Relaxed structures from a DFT study of one added water molecule (whole or as two hydroxyls) in amorphous In-Ga-Zn oxide (In:Ga:Zn = 1:1:2)

They can include metastable forms and reference structures, such as a clean host or a free molecule. Learned potentials proposed many of the starting structures, and made any amorphous part.

A periodic cell (Ga18H2In18O91Zn36), relaxed in r2SCAN:
165
Lattice="12.801 0 0 0 12.801 0 0 0 12.801" pbc="T T T"
O 10.499 6.25 0.027
O 2.003 3.606 0.085
In 4.091 8.666 0.104
Zn 1.415 7.373 0.296
O 3.537 0.311 0.38
O 8.772 2.117 0.489
O 8.604 11.646 0.478
Zn 3.456 4.827 0.551
O 5.381 10.424 0.641
O 10.342 8.946 0.689
O 6.071 2.414 0.773
Zn 0.549 2.54 0.831
O 7.521 4.932 1.018
O 2.217 9.143 0.972
Zn 11.768 5.263 1.119
O 11.055 0.263 1.175
O 0.288 11.065 1.329
Zn 5.091 0.894 1.39
O 11.77 3.456 1.391
Ga 7.587 3.157 1.578
O 0.418 6.423 1.576
Zn 9.762 7.325 1.579
O 7.796 7.667 1.721
Zn 11.528 9.946 1.691
Ga 2.563 0.474 1.949
In 10.388 2.07 1.916
O 4.879 7.787 1.889
O 0.853 0.992 1.962
O 4.597 4.671 2.151
H 7.766 8.53 2.214
Zn 9.025 11.584 2.316
In 6.172 6.098 2.353
Zn 6.098 10.554 2.357
Ga 12.338 12.528 2.508
O 3.718 1.696 2.718
O 2.96 11.623 2.696
In 1.583 10.04 2.804
O 8.93 3.205 2.884
O 10.725 6.29 2.888
O 7.845 10.07 3.013
O 5.645 12.518 2.973
Ga 12.469 7.018 3.132
O 12.503 8.888 3.118
O 10.778 11.302 3.148
Ga 4.391 3.25 3.308
O 8.38 0.254 3.526
Ga 4.302 8.335 3.58
O 11.417 1.168 3.652
O 6.189 2.622 3.81
O 7.573 5.51 3.902
O 5.101 9.983 3.976
O 0.478 11.616 4.047
Ga 4.238 11.644 4.016
Ga 6.7 0.807 4.089
In 9.675 4.794 4.056
O 2.562 8.635 4.09
O 5.102 6.865 4.338
O 11.631 3.963 4.588
O 0.426 6.427 4.659
Ga 8.162 9.769 4.745
In 11.805 10.174 4.747
In 10.039 0.118 4.828
Ga 12.299 2.292 4.845
O 3.472 3.94 4.772
O 9.919 9.125 4.768
O 1.251 1.772 5.062
Zn 7.014 3.87 5.068
Zn 6.775 6.617 5.306
Zn 4.198 5.559 5.54
O 3.344 12.149 5.487
Zn 1.46 12.607 5.464
O 6.078 0.28 5.778
O 8.775 3.708 5.832
O 10.143 6.155 5.776
In 1.571 7.736 5.78
O 7.688 8.201 5.791
Ga 2.394 2.947 5.915
Ga 9.597 7.835 6.013
In 12.254 5.269 6.123
O 10.904 11.515 6.124
O 0.223 9.251 6.161
O 8.825 0.751 6.346
O 6.014 5.121 6.314
O 11.484 1.672 6.405
O 7.913 10.73 6.369
O 3.104 6.631 6.718
Zn 4.294 0.32 6.807
O 1.156 3.963 6.913
Ga 7.431 12.54 6.889
O 3.589 2.15 7.04
Zn 9.706 2.381 6.98
Zn 9.287 5.014 7.181
Zn 6.771 9.271 7.283
Zn 9.759 10.472 7.391
O 0.921 12.269 7.402
O 0.371 6.671 7.456
Zn 11.761 12.75 7.498
H 6.104 2.951 7.596
O 10.12 8.532 7.616
Zn 0.927 10.381 7.551
O 11.09 4.33 7.668
Zn 12.565 2.851 7.923
Zn 1.879 5.454 8.142
Zn 3.797 7.822 8.119
Zn 6.25 5.264 8.236
Zn 11.908 7.912 8.172
O 5.108 9.216 8.248
O 2.454 9.477 8.345
O 6.025 3.247 8.513
O 8.229 5.511 8.66
O 7.434 12.517 8.69
O 4.374 12.686 8.671
O 10.463 11.578 8.818
O 9.421 2.15 8.904
O 7.678 8.691 8.858
O 12.259 1.182 8.981
In 4 2.532 9.031
O 12.624 9.527 9.061
Zn 1.138 0.236 9.329
Zn 9.167 0.218 9.354
O 2.544 6.86 9.437
Zn 11.3 5.1 9.526
O 5.193 6.28 9.49
In 3.612 10.855 9.472
Zn 8.364 3.618 9.569
O 2.89 4.314 9.616
In 9.117 7.507 9.587
O 12.7 3.826 9.738
O 11.109 6.937 9.802
Zn 5.952 0.089 9.893
O 2.319 1.662 9.985
In 1.464 8.476 10.015
Ga 11.352 10.479 10.034
In 6.109 8.939 10.131
In 11.114 2.279 10.431
Ga 3.641 5.791 10.587
O 5.416 10.922 10.573
O 10.055 4.08 10.748
O 10.171 9.251 10.741
O 2.097 11.892 10.654
O 4.956 1.759 10.781
In 1.425 3.264 10.951
O 7.261 3.938 11.13
Zn 6.299 5.843 11.102
O 9.949 0.544 11.165
O 2.98 9.443 11.169
O 8.085 6.749 11.338
Zn 3.228 0.635 11.38
O 12.243 11.26 11.417
O 6.93 0.078 11.699
O 7.531 9.689 11.707
O 12.667 1.826 11.834
Ga 5.777 3.042 11.829
O 4.769 4.631 11.795
O 5.589 7.734 11.774
Zn 11.246 7.829 11.774
O 0.327 8.399 11.784
Zn 11.765 0.108 12.217
In 8.918 4.991 12.208
In 1.283 10.509 12.239
Ga 6.451 11.148 12.154
O 2.986 6.506 12.284
Zn 9.343 10.127 12.278
Ga 8.584 0.503 12.419
Zn 7.323 8.03 12.677

A periodic cell (Ga18H2In18O91Zn36), relaxed in HSE06:
165
Lattice="12.801 0 0 0 12.801 0 0 0 12.801" pbc="T T T"
O 10.49 6.244 0.022
O 1.986 3.612 0.072
In 4.097 8.679 0.102
Zn 1.427 7.375 0.298
O 3.546 0.333 0.399
O 8.792 2.092 0.49
Zn 3.454 4.818 0.544
O 8.627 11.644 0.482
O 5.404 10.409 0.64
O 10.355 8.94 0.69
O 6.095 2.418 0.768
Zn 0.544 2.539 0.833
O 7.533 4.936 1.001
O 2.228 9.146 0.973
Zn 11.76 5.264 1.121
O 11.072 0.27 1.184
O 0.291 11.057 1.326
Zn 5.088 0.927 1.415
O 11.771 3.457 1.405
Ga 7.621 3.162 1.537
O 0.403 6.436 1.569
Zn 9.751 7.319 1.568
O 7.785 7.668 1.709
Zn 11.521 9.949 1.712
In 10.401 2.069 1.913
O 4.876 7.762 1.867
Ga 2.566 0.48 1.958
O 0.858 0.99 1.964
O 4.599 4.658 2.159
H 7.754 8.521 2.206
In 6.165 6.08 2.343
Zn 9.007 11.585 2.329
Zn 6.092 10.566 2.372
Ga 12.345 12.529 2.51
O 3.71 1.71 2.725
O 2.943 11.627 2.703
In 1.58 10.039 2.793
O 8.937 3.207 2.863
O 10.715 6.286 2.883
O 7.838 10.062 3.027
O 5.628 12.52 2.997
Ga 12.454 7.02 3.123
O 12.503 8.889 3.126
O 10.774 11.303 3.15
Ga 4.388 3.252 3.334
Ga 4.29 8.322 3.55
O 8.36 0.235 3.559
O 11.403 1.168 3.663
O 6.16 2.605 3.868
O 7.569 5.501 3.881
O 5.066 9.973 3.954
O 0.477 11.62 4.037
Ga 4.219 11.634 4.018
Ga 6.682 0.8 4.117
In 9.672 4.785 4.05
O 2.551 8.616 4.053
O 5.098 6.865 4.315
O 11.621 3.961 4.596
O 0.405 6.423 4.646
Ga 8.185 9.768 4.749
In 11.821 10.185 4.745
In 10.036 0.106 4.819
Ga 12.291 2.291 4.85
O 3.469 3.942 4.795
O 9.939 9.135 4.781
O 1.242 1.78 5.069
Zn 7.012 3.879 5.073
Zn 6.776 6.626 5.27
Zn 4.2 5.576 5.54
O 3.347 12.152 5.49
Zn 1.462 12.611 5.468
In 1.555 7.728 5.738
O 6.088 0.277 5.81
O 8.778 3.706 5.823
O 10.135 6.154 5.758
O 7.708 8.195 5.777
Ga 2.385 2.949 5.926
Ga 9.612 7.835 6.006
In 12.249 5.267 6.115
O 0.276 9.28 6.127
O 10.919 11.522 6.108
O 6.018 5.148 6.306
O 8.849 0.727 6.353
O 11.495 1.687 6.417
O 7.927 10.724 6.368
O 3.086 6.662 6.694
Zn 4.293 0.319 6.822
O 1.149 3.973 6.91
Ga 7.45 12.53 6.895
Zn 9.703 2.372 6.973
O 3.556 2.141 7.065
Zn 9.293 5.016 7.166
Zn 6.797 9.249 7.279
O 0.355 6.677 7.428
Zn 9.789 10.47 7.378
O 0.922 12.261 7.414
Zn 11.775 12.761 7.497
H 6.027 2.947 7.571
O 10.131 8.526 7.605
Zn 0.948 10.369 7.557
O 11.092 4.35 7.666
Zn 12.553 2.864 7.927
Zn 1.866 5.479 8.129
Zn 3.775 7.85 8.1
Zn 6.257 5.249 8.232
Zn 11.902 7.892 8.201
O 5.136 9.183 8.236
O 2.479 9.511 8.388
O 5.972 3.243 8.484
O 8.236 5.494 8.657
O 7.451 12.521 8.691
O 4.371 12.674 8.687
O 10.489 11.568 8.813
O 9.435 2.155 8.904
O 7.692 8.684 8.868
O 12.264 1.191 8.99
In 3.977 2.548 9.045
O 12.641 9.505 9.066
Zn 1.145 0.248 9.338
Zn 9.19 0.215 9.346
O 2.542 6.874 9.428
Zn 11.282 5.086 9.535
O 5.186 6.243 9.495
In 3.603 10.881 9.515
Zn 8.385 3.622 9.579
O 2.867 4.322 9.622
In 9.117 7.51 9.6
O 12.688 3.824 9.752
O 11.086 6.925 9.809
Zn 5.963 0.09 9.886
O 2.319 1.676 10.008
In 1.487 8.487 10.03
Ga 11.371 10.47 10.03
In 6.115 8.947 10.115
In 11.117 2.274 10.434
Ga 3.634 5.791 10.578
O 5.419 10.909 10.571
O 10.185 9.252 10.737
O 2.099 11.905 10.683
O 4.962 1.768 10.774
O 10.055 4.064 10.77
In 1.41 3.268 10.953
O 7.263 3.936 11.128
Zn 6.287 5.839 11.096
O 9.954 0.544 11.163
O 2.969 9.462 11.194
O 8.073 6.752 11.331
Zn 3.237 0.647 11.396
O 12.255 11.256 11.412
O 6.939 0.061 11.701
O 5.573 7.758 11.746
O 7.538 9.689 11.7
O 12.656 1.831 11.834
Ga 5.78 3.044 11.826
O 4.768 4.623 11.799
Zn 11.254 7.838 11.783
O 0.34 8.399 11.778
Ga 6.455 11.137 12.145
Zn 11.765 0.105 12.217
In 8.912 5.013 12.189
In 1.275 10.504 12.248
O 2.984 6.499 12.27
Zn 9.348 10.115 12.282
Ga 8.592 0.488 12.415
Zn 7.295 8.034 12.667

A periodic cell (Ga18H2In18O91Zn36), relaxed in r2SCAN:
165
Lattice="12.801 0 0 0 12.801 0 0 0 12.801" pbc="T T T"
O 1.971 3.623 0.103
O 10.417 6.298 0.095
In 4.056 8.669 0.145
O 3.542 0.293 0.34
Zn 1.388 7.364 0.301
O 8.598 11.611 0.47
O 8.686 2.04 0.602
Zn 3.452 4.819 0.557
O 5.998 2.397 0.675
O 10.324 8.955 0.698
O 5.465 10.287 0.694
Zn 0.488 2.578 0.856
O 7.478 4.864 1.014
O 2.178 9.136 0.978
Zn 11.693 5.297 1.139
O 11.042 0.29 1.2
O 0.267 11.08 1.326
Zn 5.11 0.848 1.358
O 11.687 3.476 1.416
Ga 7.47 3.104 1.609
O 0.393 6.411 1.581
Zn 9.552 7.416 1.648
Zn 11.497 9.978 1.692
O 7.63 7.712 1.758
Ga 2.576 0.494 1.923
O 0.859 1.004 1.94
In 10.319 2.066 1.979
O 4.855 7.858 1.983
O 4.619 4.734 2.135
In 6.231 6.154 2.343
Zn 6.317 9.561 2.253
Zn 8.964 11.623 2.328
Ga 12.349 12.549 2.502
O 3.692 1.772 2.638
O 2.973 11.616 2.625
In 1.586 10.061 2.802
O 8.896 3.291 2.938
O 10.699 6.407 2.88
O 5.647 12.565 2.925
Ga 12.466 7.061 3.123
O 12.5 8.922 3.11
O 7.823 10.305 3.181
O 10.766 11.329 3.171
Ga 4.399 3.294 3.252
O 8.449 0.407 3.485
O 6.261 2.593 3.531
O 11.433 1.189 3.668
Ga 4.249 8.262 3.709
Ga 4.363 11.535 3.837
O 7.62 5.494 3.941
Ga 6.709 0.751 4.022
In 9.803 4.895 4.032
O 5.161 9.863 3.959
O 0.499 11.625 4.039
O 2.514 8.642 4.138
O 5.114 6.788 4.386
Zn 7.458 3.6 4.597
O 11.689 3.99 4.575
O 0.396 6.458 4.662
In 11.818 10.182 4.743
In 10.065 0.079 4.795
Ga 12.344 2.306 4.833
O 3.626 3.912 4.838
Ga 8.139 9.753 4.811
O 9.921 9.171 4.901
O 1.298 1.776 4.993
O 3.461 12.09 5.338
Zn 6.8 6.501 5.358
Zn 1.58 12.596 5.402
Zn 4.256 5.551 5.682
O 6.173 0.436 5.795
O 8.864 3.678 5.827
O 10.161 6.185 5.803
In 1.528 7.748 5.818
O 7.665 8.175 5.821
Ga 2.425 2.934 5.878
In 12.278 5.273 6.141
Ga 9.565 7.845 6.094
O 10.973 11.54 6.135
O 0.161 9.244 6.204
O 8.948 0.683 6.401
O 11.582 1.731 6.43
O 7.892 10.712 6.478
Zn 4.307 0.214 6.744
O 5.976 5.385 6.727
O 3.067 6.649 6.74
O 1.198 3.967 6.886
Ga 7.474 12.561 6.901
O 3.5 2.015 7.023
Zn 9.78 2.359 6.993
Zn 9.315 4.992 7.165
Zn 6.74 9.277 7.331
H 6.199 2.488 7.409
H 5.967 4.061 7.429
Zn 9.814 10.515 7.362
O 0.984 12.28 7.36
O 0.345 6.681 7.477
Zn 11.818 12.782 7.471
Zn 0.906 10.398 7.553
O 11.12 4.34 7.685
O 10.042 8.553 7.721
Zn 12.601 2.858 7.929
O 5.987 3.203 8.028
Zn 1.873 5.451 8.141
Zn 3.743 7.837 8.138
Zn 11.885 7.928 8.197
O 5.063 9.266 8.28
O 2.412 9.444 8.341
Zn 6.593 6.215 8.358
O 4.388 12.62 8.621
O 8.406 5.522 8.718
O 7.435 12.591 8.702
O 7.386 8.11 8.776
O 10.454 11.602 8.83
O 9.451 2.187 8.914
O 12.277 1.17 8.992
In 3.947 2.508 8.956
O 12.604 9.554 9.07
Zn 1.154 0.218 9.304
Zn 9.18 0.252 9.367
O 2.47 6.835 9.463
In 3.609 10.817 9.452
Zn 8.453 3.688 9.594
O 2.921 4.304 9.588
Zn 11.319 5.113 9.551
O 5.137 6.48 9.616
O 12.726 3.828 9.735
In 9.163 7.56 9.667
Zn 5.933 0.025 9.903
O 11.157 6.952 9.859
O 2.319 1.649 9.996
In 1.419 8.471 10.03
Ga 11.338 10.507 10.042
In 5.988 8.822 10.188
In 11.133 2.283 10.441
O 5.014 1.785 10.619
Ga 3.603 5.805 10.603
O 5.389 10.868 10.602
O 2.086 11.861 10.625
O 10.149 9.262 10.729
O 10.095 4.088 10.819
In 1.436 3.257 10.968
O 7.245 3.954 11.077
O 9.912 0.582 11.195
Zn 6.252 5.845 11.221
O 2.964 9.413 11.169
O 8.067 6.738 11.344
Zn 3.213 0.603 11.357
O 12.213 11.277 11.436
O 7.532 9.642 11.593
O 6.875 0.028 11.731
Ga 5.766 3.035 11.755
O 4.732 4.612 11.768
O 0.298 8.421 11.809
O 12.665 1.836 11.851
O 5.588 7.698 11.918
Zn 11.227 7.835 11.858
Zn 11.737 0.125 12.243
In 8.896 4.997 12.247
In 1.258 10.508 12.243
Ga 6.446 11.077 12.182
O 2.962 6.498 12.306
Zn 9.318 10.113 12.281
Ga 8.533 0.478 12.435
Zn 7.361 8.036 12.714

A periodic cell (Ga18H2In18O91Zn36), relaxed in HSE06:
165
Lattice="12.801 0 0 0 12.801 0 0 0 12.801" pbc="T T T"
O 1.96 3.631 0.092
O 10.425 6.291 0.081
In 4.063 8.688 0.141
Zn 1.404 7.363 0.304
O 3.561 0.327 0.364
O 8.627 11.614 0.478
O 8.744 2.029 0.568
Zn 3.459 4.808 0.559
O 6.053 2.403 0.683
O 10.331 8.946 0.698
O 5.478 10.28 0.683
Zn 0.495 2.575 0.859
O 7.516 4.884 0.979
O 2.188 9.142 0.978
Zn 11.696 5.299 1.14
O 11.065 0.297 1.204
O 0.263 11.068 1.324
Zn 5.108 0.898 1.406
O 11.701 3.48 1.433
Ga 7.551 3.126 1.525
O 0.382 6.429 1.579
Zn 9.545 7.402 1.633
O 7.619 7.689 1.736
Zn 11.476 9.984 1.718
Ga 2.581 0.502 1.935
O 0.863 0.999 1.945
In 10.348 2.068 1.969
O 4.853 7.847 1.962
O 4.638 4.719 2.15
In 6.232 6.144 2.33
Zn 6.298 9.561 2.264
Zn 8.921 11.627 2.351
Ga 12.354 12.547 2.502
O 3.674 1.806 2.638
O 2.953 11.622 2.639
In 1.576 10.061 2.791
O 8.886 3.273 2.911
O 10.688 6.388 2.874
O 5.619 12.577 2.965
Ga 12.447 7.065 3.116
O 12.49 8.924 3.12
O 7.818 10.27 3.192
O 10.751 11.332 3.173
Ga 4.4 3.299 3.3
O 8.406 0.379 3.534
O 11.415 1.191 3.676
O 6.191 2.57 3.675
Ga 4.231 8.251 3.678
Ga 4.338 11.531 3.849
O 7.622 5.492 3.919
O 5.122 9.857 3.94
In 9.799 4.878 4.028
O 0.49 11.628 4.027
Ga 6.672 0.751 4.077
O 2.498 8.624 4.1
O 5.107 6.792 4.364
Zn 7.442 3.618 4.596
O 11.681 3.987 4.579
O 0.373 6.455 4.65
In 11.826 10.196 4.741
In 10.054 0.075 4.789
Ga 12.332 2.303 4.839
Ga 8.161 9.751 4.822
O 3.595 3.928 4.861
O 9.938 9.18 4.92
O 1.285 1.783 5.011
Zn 6.794 6.513 5.327
O 3.451 12.087 5.353
Zn 1.572 12.598 5.406
Zn 4.251 5.574 5.68
O 6.163 0.412 5.85
O 8.878 3.678 5.802
O 10.158 6.185 5.786
In 1.51 7.743 5.777
O 7.682 8.169 5.812
Ga 2.412 2.937 5.898
In 12.276 5.271 6.133
Ga 9.576 7.841 6.091
O 10.979 11.55 6.117
O 0.209 9.274 6.169
O 8.952 0.664 6.404
O 11.58 1.738 6.436
O 7.903 10.702 6.48
O 5.979 5.405 6.707
O 3.05 6.685 6.719
Zn 4.293 0.212 6.769
O 1.189 3.979 6.891
Ga 7.485 12.546 6.918
Zn 9.768 2.347 6.982
O 3.473 2.016 7.056
Zn 9.326 4.988 7.148
H 6.097 2.494 7.333
Zn 6.755 9.262 7.326
Zn 9.84 10.51 7.349
H 5.938 4.063 7.402
O 0.981 12.272 7.375
O 0.335 6.688 7.45
Zn 11.83 12.79 7.468
Zn 0.924 10.385 7.561
O 11.129 4.356 7.679
O 10.052 8.544 7.715
Zn 12.59 2.872 7.934
O 5.944 3.2 7.973
Zn 1.865 5.478 8.133
Zn 3.725 7.87 8.119
Zn 11.882 7.906 8.226
O 5.082 9.247 8.281
Zn 6.599 6.2 8.353
O 2.434 9.478 8.384
O 4.382 12.608 8.647
O 8.413 5.509 8.705
O 7.458 12.567 8.715
O 7.398 8.105 8.78
O 10.485 11.588 8.821
O 9.463 2.184 8.909
O 12.286 1.182 8.998
In 3.934 2.526 8.978
O 12.621 9.528 9.077
Zn 1.167 0.233 9.309
Zn 9.207 0.242 9.355
O 2.481 6.851 9.456
In 3.607 10.835 9.494
Zn 8.461 3.682 9.592
O 2.907 4.311 9.597
Zn 11.304 5.101 9.552
O 5.149 6.431 9.618
In 9.164 7.569 9.664
O 12.72 3.829 9.751
Zn 5.949 0.03 9.898
O 11.135 6.941 9.863
O 2.326 1.662 10.025
In 1.444 8.479 10.043
Ga 11.355 10.493 10.038
In 6.005 8.829 10.173
In 11.138 2.278 10.441
O 5.035 1.802 10.609
Ga 3.607 5.804 10.599
O 5.396 10.854 10.601
O 10.156 9.261 10.722
O 2.085 11.87 10.653
O 10.096 4.071 10.82
In 1.424 3.263 10.971
O 7.253 3.954 11.075
O 9.93 0.571 11.184
Zn 6.248 5.839 11.211
O 2.952 9.432 11.194
O 8.062 6.748 11.326
Zn 3.207 0.601 11.382
O 12.221 11.264 11.434
O 7.538 9.644 11.593
O 6.898 0.013 11.729
O 12.656 1.843 11.85
Ga 5.779 3.038 11.758
O 4.738 4.601 11.779
O 0.313 8.415 11.802
O 5.567 7.719 11.883
Zn 11.235 7.843 11.86
Zn 11.746 0.121 12.239
In 8.908 5.03 12.204
Ga 6.451 11.072 12.172
O 2.965 6.487 12.295
Zn 9.321 10.099 12.287
In 1.245 10.495 12.252
Ga 8.557 0.46 12.424
Zn 7.33 8.033 12.7
